Relaxed point defects in In2S3 (I41/amd)

Each is one defect in a periodic cell, named by the atoms that it adds and removes. Nearby atoms may have rearranged, and its site needn't be the most stable one. Unless it was free, the lattice is the bulk crystal's, which may come from another functional.

Si in place of one S atom (In32S47Si, charge +1, atomic moments summing to 0.5 μB), loosely relaxed in r2SCAN:
80
Lattice="-7.6751 -7.6751 0 7.6751 -7.6751 0 -3.8375 -3.8375 16.3348" pbc="T T T"
S -1.884 -13.454 0.036
S 1.823 -13.482 0.021
In -0.011 -11.539 0.01
S -1.873 -9.605 0.009
In -0.015 -7.689 0.01
S -1.894 -5.795 0.015
S 1.836 -5.767 0.037
S 1.829 -1.937 0.01
In 3.823 -9.534 1.433
In -3.856 -9.576 1.491
S -0.056 -15.296 2.549
S -0.06 -3.943 2.54
S 0.003 -11.634 2.554
S -0.011 -7.593 2.574
In 1.731 -13.513 2.677
In -1.804 -13.425 2.674
In -1.804 -5.806 2.656
In 1.746 -5.73 2.673
S -3.887 -4.039 2.664
S 3.792 -7.47 2.813
S -3.86 -11.647 2.875
S -3.857 -7.511 2.902
In 3.876 -11.294 5.122
S 5.709 -9.518 5.144
S -2.075 -13.361 5.327
S 2.082 -5.716 5.31
In 3.849 -7.705 5.446
S -5.569 -5.694 5.351
S -2.115 -5.649 5.378
In -3.839 -11.297 5.492
In -3.84 -7.73 5.584
S 2.135 -9.61 5.713
S -5.655 -9.515 5.727
S -2 -9.511 5.665
In -0.001 -13.388 6.697
In 0.023 -5.777 6.68
In -1.633 -2.023 7.539
S -3.75 -15.254 8.074
S -7.538 -11.499 8.192
S -3.775 -11.355 8.166
S 0.167 -11.434 8.197
In -1.81 -9.57 8.189
In 2.042 -9.39 8.234
S -7.735 -7.783 8.164
S 0.074 -7.711 8.242
S -3.784 -7.601 8.235
In -5.632 -9.487 8.282
Si 4.4 -10.642 9.252
In -3.882 -13.353 9.618
In -3.806 -5.521 9.711
S -1.74 -9.673 10.722
In -0.245 -15.534 10.826
In 0.079 -11.468 10.839
S -6.091 -9.608 10.773
S 1.896 -9.617 10.787
In -7.756 -11.546 10.863
S -9.811 -9.888 10.94
S -5.902 -13.467 11.038
S -1.804 -13.471 10.998
S 1.706 -13.529 10.986
In 0.029 -7.864 10.987
S -1.71 -5.906 11.092
S -0.084 -15.248 13.459
S -7.691 -11.724 13.52
S -0.01 -11.72 13.487
S 0.013 -7.55 13.575
In -5.639 -5.818 13.597
In -5.623 -13.423 13.694
In -2.082 -13.437 13.668
In -2.065 -5.799 13.702
S -3.865 -15.266 13.807
S -3.849 -11.601 13.794
S -3.855 -7.63 13.796
S -3.866 -3.985 13.767
In -0.021 -9.658 14.878
In -7.716 -9.631 14.856
S -2.003 -13.437 16.311
In 3.788 -11.544 16.317
In -3.885 -7.698 16.33
S -5.739 -5.777 16.27

Si in place of one S atom (In32S47Si, charge +3, atomic moments summing to 0.5 μB), relaxed in r2SCAN:
80
Lattice="-7.6751 -7.6751 0 7.6751 -7.6751 0 -3.8375 -3.8375 16.3348" pbc="T T T"
S -1.799 -13.534 0.033
S 1.786 -13.55 0.024
In 0.001 -11.557 0.008
In -7.683 -7.768 0.377
In 3.876 -9.536 1.391
In -3.877 -9.555 1.455
S 0.021 -7.598 2.514
S -0.034 -3.917 2.469
S 0.029 -11.612 2.552
In -1.769 -5.803 2.617
In 1.762 -5.726 2.623
In 1.783 -13.459 2.718
In -1.793 -13.375 2.721
S -3.815 -4.009 2.689
S -0.03 -15.272 2.829
S -3.868 -11.656 2.822
S 3.847 -7.492 2.801
S -3.851 -7.511 2.877
In 3.865 -11.399 5.21
S -2.107 -5.76 5.315
S 2.082 -5.776 5.296
S -2.127 -13.433 5.356
In 3.825 -7.826 5.389
S -5.534 -5.741 5.378
In -3.872 -11.359 5.477
S 2.033 -9.684 5.548
S 5.657 -9.66 5.549
S -5.709 -9.6 5.642
S -1.992 -9.627 5.632
In -3.831 -7.85 5.568
In -0.005 -13.415 6.637
In -0.001 -5.746 6.633
In -9.475 -9.474 8.011
In 1.797 -9.478 8.009
S 3.832 -7.828 8.077
S -3.853 -11.493 8.17
S 0.074 -11.454 8.173
In -5.716 -9.574 8.178
In -1.964 -9.594 8.167
S -7.682 -7.713 8.226
S -3.832 -7.713 8.206
S -0.002 -7.721 8.216
S -0.081 -3.782 8.168
In -3.84 -5.284 9.264
In -3.848 -13.501 9.597
S -9.716 -9.75 10.637
S 2.035 -9.747 10.639
S -6.05 -9.679 10.715
S -1.64 -9.678 10.709
In -7.696 -11.595 10.791
In 0.013 -11.583 10.8
S 1.73 -13.516 10.917
In -7.628 -7.736 10.917
In -0.066 -7.732 10.906
S -1.747 -5.841 10.927
S -5.882 -13.546 11.004
S -1.805 -13.541 10.998
Si 3.834 -10.899 11.097
S 3.832 -11.408 13.195
S -7.69 -11.72 13.447
S 0.006 -11.715 13.449
S -0.047 -15.242 13.516
S 0.036 -7.567 13.51
In -5.677 -5.734 13.502
In -2.001 -5.733 13.526
In -5.608 -13.489 13.686
In -2.085 -13.483 13.665
S -3.839 -7.446 13.709
S -3.843 -15.323 13.799
S -3.848 -11.643 13.758
In -7.731 -9.667 14.863
In 0.048 -9.658 14.866
S -5.642 -5.694 16.184
S -2.034 -5.699 16.215
S -5.72 -13.47 16.319
S -1.967 -13.463 16.292
In -3.842 -11.543 16.305
S -5.711 -9.611 16.295
S -1.97 -9.6 16.3
In -3.843 -7.71 16.257

Ca in place of one In atom (CaIn31S48, charge -1), relaxed in r2SCAN:
80
Lattice="-7.6751 -7.6751 0 7.6751 -7.6751 0 -3.8375 -3.8375 16.3348" pbc="T T T"
S -1.876 -13.431 0.018
S 1.873 -13.434 0.018
S -1.866 -5.76 0.002
S 1.861 -5.757 0.002
In -3.84 -9.594 1.44
In 3.835 -9.594 1.438
S -0.004 -15.254 2.539
S 0.001 -11.608 2.538
S -0.001 -7.591 2.516
S -0.004 -3.927 2.515
In -1.812 -13.43 2.682
In 1.808 -13.432 2.684
In -1.78 -5.76 2.671
In 1.774 -5.759 2.67
S -3.868 -11.656 2.795
S -3.812 -7.533 2.797
S 3.809 -7.532 2.794
S -3.811 -3.98 2.795
S -2.261 -13.43 5.229
S -5.416 -5.757 5.23
S -2.038 -5.757 5.301
S 2.035 -5.755 5.301
In -3.859 -11.378 5.466
In 3.857 -11.379 5.467
In -3.82 -7.809 5.469
In 3.817 -7.807 5.465
S -5.667 -9.591 5.651
S -2.012 -9.595 5.651
S 2.013 -9.595 5.652
S 5.662 -9.59 5.653
Ca -0.002 -13.433 6.638
In -0.002 -5.756 6.686
S -7.675 -11.486 8.212
S -3.835 -11.466 8.154
S 3.835 -11.463 8.155
In -9.586 -9.603 8.221
In -5.761 -9.607 8.219
In -1.913 -9.582 8.217
In 1.912 -9.58 8.221
S -3.842 -7.722 8.156
S -0.002 -7.701 8.212
S 3.839 -7.723 8.154
S -0.001 -11.346 8.282
S -7.672 -7.841 8.286
In -3.835 -13.432 9.666
In -3.843 -5.754 9.666
S -9.539 -9.648 10.787
S -5.808 -9.65 10.787
S -1.869 -9.543 10.784
S 1.863 -9.54 10.788
In -7.674 -11.381 10.861
In -0.002 -11.306 10.851
In -7.672 -7.884 10.855
In -0.005 -7.811 10.863
S -5.926 -13.435 11.023
S -1.74 -13.434 11.008
S 1.739 -13.429 11.01
S -1.753 -5.756 11.024
S 0.001 -15.187 13.485
S -7.675 -11.688 13.506
S -0.006 -11.677 13.484
S -0.006 -7.502 13.507
In -5.616 -13.442 13.645
In -2.067 -13.443 13.618
In -5.613 -5.743 13.621
In -2.064 -5.746 13.646
S -3.841 -15.278 13.784
S -3.84 -11.606 13.772
S -3.84 -7.582 13.772
S -3.839 -3.91 13.785
In -7.677 -9.593 14.84
In -0.002 -9.596 14.841
In -3.833 -15.359 16.331
S -5.695 -13.441 16.291
S -1.977 -13.441 16.276
In -3.835 -11.516 16.312
In 3.831 -11.506 16.332
In -3.847 -7.677 16.312
S -5.702 -5.749 16.278
S -1.987 -5.749 16.292

Ca in place of one In atom (CaIn31S48, charge +1), loosely relaxed in r2SCAN:
80
Lattice="-7.6751 -7.6751 0 7.6751 -7.6751 0 -3.8375 -3.8375 16.3348" pbc="T T T"
In -0.022 -11.566 0
S 1.839 -9.666 0.005
S -1.87 -5.787 0.018
S 1.869 -5.802 0.038
In 0.02 -3.881 0.008
In 0.017 -0.029 0.005
S -1.859 -13.458 0.074
S 1.861 -13.442 0.063
In 3.846 -9.659 1.454
In -3.841 -9.646 1.456
S -7.664 -7.665 2.539
S -0.003 -7.636 2.53
S -0.006 -11.685 2.622
S 0.007 -3.976 2.557
In -1.818 -13.561 2.726
In -5.855 -5.872 2.726
In -1.771 -5.805 2.661
In 1.771 -5.808 2.676
S -3.86 -11.721 2.805
S -3.814 -4.049 2.81
S -3.794 -7.604 2.862
S 3.794 -7.613 2.86
S -2.122 -13.452 5.276
S -5.561 -5.783 5.287
S -2.051 -5.844 5.327
S 2.051 -5.847 5.332
In -3.842 -11.501 5.404
In 3.826 -11.511 5.409
Ca -0.002 -11.636 5.479
In -3.894 -7.778 5.497
In 3.894 -7.783 5.49
S 5.647 -9.66 5.649
S -2.014 -9.677 5.725
S 2.01 -9.67 5.723
S -5.657 -9.646 5.651
In -0.003 -5.899 6.694
S -0.106 -13.897 8.126
S -3.781 -11.606 8.127
In -5.636 -9.897 8.122
S -3.863 -7.795 8.135
S 3.88 -7.79 8.131
S -3.902 -3.928 8.128
In -2.029 -2.245 8.119
S 0.001 -7.87 8.22
S 0.005 -3.894 8.212
In -2.005 -9.655 8.293
In 2.026 -9.61 8.285
S -0.006 -11.846 8.42
In -3.824 -13.545 9.705
In -3.842 -5.869 9.702
S -1.757 -17.069 10.51
In -0.006 -15.14 10.486
S -5.923 -9.391 10.515
S 1.831 -9.562 10.783
S -1.839 -9.548 10.795
In -7.676 -11.228 10.926
In 0.002 -7.745 10.867
S -5.931 -13.371 11.007
In -0.01 -11.304 11.042
S -1.74 -5.691 11.008
S -1.821 -13.345 11.131
S 1.812 -13.347 11.105
S -0.001 -15.211 13.414
S -7.674 -11.635 13.479
S 0.005 -7.501 13.499
In -5.598 -13.468 13.647
S 0.005 -11.689 13.591
In -2.069 -5.766 13.649
In -2.046 -13.529 13.723
In -5.627 -5.836 13.706
S -3.853 -15.331 13.784
S -3.823 -11.659 13.801
S -3.814 -7.628 13.794
S -3.854 -3.961 13.811
In 0.015 -9.571 14.887
In -7.691 -9.537 14.857
S -5.694 -13.486 16.309
In -3.85 -11.548 16.322
S -5.689 -5.802 16.317
S -1.966 -5.783 16.294

Ca in place of one In atom (CaIn31S48, atomic moments summing to 0.7 μB), loosely relaxed in r2SCAN:
80
Lattice="-7.6751 -7.6751 0 7.6751 -7.6751 0 -3.8375 -3.8375 16.3348" pbc="T T T"
S -1.846 -5.767 0.03
S 1.845 -5.768 0.034
In -0.002 -3.82 0.012
Ca -0.001 -0.001 -0.002
S -1.934 -13.343 0.054
S 1.931 -13.342 0.054
In -3.82 -9.616 1.466
In 3.818 -9.618 1.467
S -0.002 -11.601 2.541
S 0 -7.587 2.551
S -0.002 -3.943 2.556
In -1.812 -13.431 2.706
In 1.805 -13.431 2.71
In -1.801 -5.767 2.689
In 1.796 -5.766 2.691
S -0.002 -15.178 2.78
S -3.832 -7.528 2.844
S 3.828 -7.528 2.842
S -3.844 -11.678 2.863
S -3.834 -4.005 2.863
S -2.081 -5.757 5.326
S 2.08 -5.758 5.326
S -2.114 -13.41 5.351
S -5.563 -5.735 5.352
In -3.849 -11.37 5.501
In 3.849 -11.372 5.501
In -3.842 -7.804 5.495
In 3.841 -7.806 5.491
S -5.665 -9.587 5.631
S -2.023 -9.589 5.628
S 2.021 -9.592 5.624
S 5.665 -9.59 5.628
In -0.001 -13.435 6.663
In 0 -5.759 6.686
S -3.847 -11.452 8.146
S 3.845 -11.461 8.149
S -3.835 -7.726 8.148
S 3.833 -7.729 8.142
S -7.672 -11.462 8.19
S -0.002 -11.466 8.183
In -5.759 -9.583 8.171
In -1.917 -9.594 8.166
In 1.92 -9.606 8.161
S -7.683 -7.726 8.182
S 0.008 -7.735 8.186
In -1.918 -1.919 8.166
In -3.839 -13.43 9.646
In -3.837 -5.754 9.667
S -9.501 -9.6 10.704
S -5.86 -9.599 10.709
S -1.815 -9.598 10.704
S 1.825 -9.603 10.702
In -7.678 -11.385 10.842
In 0.002 -11.386 10.835
In -7.686 -7.816 10.83
In 0.012 -7.819 10.831
S 1.725 -13.454 10.979
S -5.918 -13.432 11.004
S -1.758 -13.432 11.005
S -1.726 -5.78 10.98
S -0.006 -15.185 13.469
S -7.668 -11.661 13.49
S -0.009 -11.66 13.487
S 0.005 -7.514 13.467
In -5.638 -13.425 13.641
In -2.038 -13.422 13.641
In -5.646 -5.756 13.622
In -2.028 -5.758 13.623
S -3.837 -4.011 13.552
S -3.837 -15.245 13.776
S -3.841 -11.604 13.78
S -3.839 -7.587 13.79
In -7.658 -9.571 14.864
In -0.02 -9.573 14.865
In -3.838 -15.37 16.318
S -5.684 -13.422 16.298
S -1.994 -13.424 16.301
In -3.838 -11.513 16.332
S -5.77 -5.847 16.278
S -1.906 -5.847 16.277

Ca in place of one In atom (CaIn31S48, charge +3), loosely relaxed in r2SCAN:
80
Lattice="-7.6751 -7.6751 0 7.6751 -7.6751 0 -3.8375 -3.8375 16.3348" pbc="T T T"
S 1.909 -9.626 0.022
In -7.561 -7.764 0.008
In 0.027 -7.728 0.045
In 0.031 -3.896 0.039
S 1.94 -2.003 0.016
S -5.778 -5.798 0.072
S -1.825 -5.821 0.084
S 1.905 -5.817 0.079
In -3.754 -9.672 1.514
In 3.925 -9.634 1.486
In -1.795 -13.544 2.4
S -0.017 -11.694 2.487
S -0.005 -15.317 2.56
S 0.05 -7.655 2.605
S 0.039 -3.98 2.595
In -5.84 -5.868 2.734
In -1.735 -5.82 2.724
In 1.797 -5.807 2.72
S -3.793 -4.026 2.836
S -3.751 -11.772 2.919
S -3.799 -7.593 2.892
S 3.915 -7.538 2.921
Ca 0.052 -11.276 5.169
S -5.618 -5.682 5.298
In 3.868 -11.481 5.431
S -2.056 -5.814 5.363
S 2.132 -5.818 5.381
In -3.954 -11.375 5.514
In 3.945 -7.776 5.528
In -3.987 -7.709 5.52
S -1.931 -13.295 5.634
S -5.775 -9.562 5.714
S -2.121 -9.579 5.683
S 2.082 -9.552 5.717
S 5.691 -9.618 5.718
In 0.016 -5.865 6.698
S -1.167 -13.454 7.57
S -0.18 -11.691 8.012
S 3.711 -11.556 8.144
S -3.697 -15.426 8.17
S -3.85 -11.509 8.186
In -5.681 -9.787 8.206
S -3.902 -7.774 8.164
S 0.005 -7.824 8.238
S 0.012 -3.885 8.232
In -2.019 -2.279 8.199
In -1.979 -9.618 8.252
In 2.07 -9.421 8.254
In -3.834 -13.47 9.716
In -3.856 -5.836 9.708
S 1.793 -9.705 10.699
S -9.47 -9.602 10.654
S -5.903 -9.569 10.67
S -1.846 -9.655 10.772
In -7.675 -11.445 10.91
In -0.044 -11.434 10.933
In -0.023 -7.866 10.919
S -5.923 -13.485 11.025
S -1.707 -13.488 11.005
S 1.697 -13.498 11.002
S -1.753 -5.805 11.022
In -7.691 -7.865 11.125
S -7.64 -11.718 13.507
S 0.044 -11.723 13.524
S 0.046 -7.546 13.504
S 0.03 -15.223 13.616
S -3.755 -15.261 13.703
In -5.558 -13.442 13.658
In -2.017 -13.393 13.711
In -5.546 -5.792 13.673
In -2.015 -5.846 13.689
S -3.807 -11.598 13.816
S -3.812 -7.653 13.818
S -3.752 -3.988 13.791
In -7.628 -9.677 14.926
In -0.026 -9.622 14.861
S -5.616 -17.313 16.221
In -3.749 -15.395 16.219
S -5.635 -13.511 16.316
S -5.634 -5.784 16.319

Ca in place of one In atom (CaIn31S48, charge +2, atomic moments summing to 0.6 μB), loosely relaxed in r2SCAN:
80
Lattice="-7.6751 -7.6751 0 7.6751 -7.6751 0 -3.8375 -3.8375 16.3348" pbc="T T T"
S 1.84 -9.648 0
In -0.014 -7.707 0.007
S -1.87 -5.786 0.037
S 1.863 -5.8 0.044
In 0.01 -3.877 0.008
In 0.012 -0.023 0.022
S -1.859 -13.453 0.059
S 1.859 -13.441 0.052
In -3.84 -9.642 1.458
In 3.838 -9.644 1.459
S 0.003 -15.316 2.556
S -0.008 -11.653 2.571
S -0.009 -7.621 2.554
S 0.003 -3.973 2.559
In -1.813 -13.528 2.71
In 1.81 -13.52 2.704
In -1.779 -5.79 2.676
In 1.773 -5.799 2.682
S -3.85 -11.704 2.824
S -3.828 -4.026 2.829
S -3.81 -7.585 2.854
S 3.805 -7.59 2.859
S -2.08 -13.413 5.286
S -2.087 -5.825 5.341
S 2.079 -5.825 5.342
S -5.602 -5.738 5.278
In -3.822 -11.48 5.421
Ca -0.005 -11.533 5.357
In 3.811 -11.485 5.43
In -3.955 -7.743 5.454
In 3.949 -7.742 5.46
S -5.655 -9.647 5.67
S 5.642 -9.649 5.679
S -2.008 -9.605 5.753
S 1.999 -9.608 5.755
In -0.004 -5.841 6.64
S -3.683 -15.365 8.133
S -3.698 -11.537 8.141
S 3.687 -11.536 8.144
In -5.648 -9.927 8.147
S -4.002 -7.691 8.129
S -0.021 -14.343 8.177
S -0.007 -7.752 8.249
S -0.005 -3.886 8.206
In -2.038 -2.251 8.155
S -0.004 -12.379 8.27
In -2.101 -9.341 8.257
In 2.087 -9.337 8.257
In -3.844 -13.446 9.728
In -3.84 -5.775 9.727
S -9.461 -9.525 10.584
S -5.896 -9.528 10.578
S -1.808 -9.66 10.691
S 1.796 -9.656 10.69
In -7.677 -7.683 10.772
In -0.005 -11.469 10.905
In -7.68 -11.353 10.927
In -0.007 -7.831 10.945
S -5.939 -13.436 11.021
S -1.749 -5.761 11.027
S -1.801 -13.431 11.113
S 1.797 -13.433 11.117
S -0.002 -15.219 13.466
S -7.679 -11.678 13.499
S 0.003 -11.69 13.528
S 0.003 -7.525 13.516
In -5.595 -13.452 13.672
In -2.049 -13.471 13.727
In -5.617 -5.789 13.73
In -2.078 -5.768 13.683
S -3.841 -15.303 13.761
S -3.83 -11.628 13.802
S -3.83 -7.616 13.798
S -3.843 -3.939 13.816
In -7.683 -9.584 14.872
In 0.004 -9.611 14.888
In -3.852 -15.401 16.294
S -5.691 -13.483 16.316
S -5.694 -5.787 16.331
S -1.974 -5.781 16.314
